Relaxed surfaces of GdO (Fm-3m)

Miller indices refer to the conventional cell with roughly a = 4.9 Å. A slab's termination, or an adsorbate's site, needn't be the most stable one. Unless it was free, the lattice is the bulk crystal's, which may come from another functional.

A (100) slab (8 Gd and 8 O atoms), relaxed in r2SCAN:
16
Lattice="3.4349 0 0 0 6.9146 0 0 0 22.6901" pbc="T T F"
Gd 0 3.437 7.639
Gd 0 6.895 7.639
O 1.717 1.714 7.798
O 1.717 5.172 7.798
O 0 3.442 9.917
O 0 6.899 9.917
Gd 1.717 1.704 10.212
Gd 1.717 5.162 10.212
Gd 0 3.415 12.478
Gd 0 6.872 12.478
O 1.717 1.677 12.773
O 1.717 5.134 12.773
O 0 3.405 14.892
O 0 6.862 14.892
Gd 1.717 1.682 15.051
Gd 1.717 5.139 15.051

A (100) slab (16 Gd and 16 O atoms, net moment 1.2 μB), relaxed in r2SCAN with the first 16 atoms held:
32
Lattice="6.8699 0 0 0 6.9146 0 0 0 22.6901" pbc="T T F"
Gd 0 3.437 6.389
Gd 3.435 3.437 6.389
Gd 0 6.895 6.389
Gd 3.435 6.895 6.389
O 1.717 1.714 6.548
O 5.152 1.714 6.548
O 1.717 5.172 6.548
O 5.152 5.172 6.548
O 0 3.442 8.667
O 3.435 3.442 8.667
O 0 6.899 8.667
O 3.435 6.899 8.667
Gd 1.717 1.704 8.962
Gd 5.152 1.704 8.962
Gd 1.717 5.162 8.962
Gd 5.152 5.162 8.962
Gd 3.462 3.388 11.291
Gd 6.843 3.389 11.291
Gd 6.841 6.85 11.287
Gd 3.464 6.85 11.287
O 5.153 1.655 11.375
O 5.152 5.108 11.372
O 1.717 1.638 11.58
O 1.718 5.099 11.565
O 0.197 3.388 13.618
O 3.238 3.388 13.617
O 0.18 6.815 13.614
O 3.255 6.816 13.614
Gd 1.718 1.647 13.945
Gd 1.718 5.103 13.893
Gd 5.152 3.295 14.739
Gd 5.152 6.839 14.733
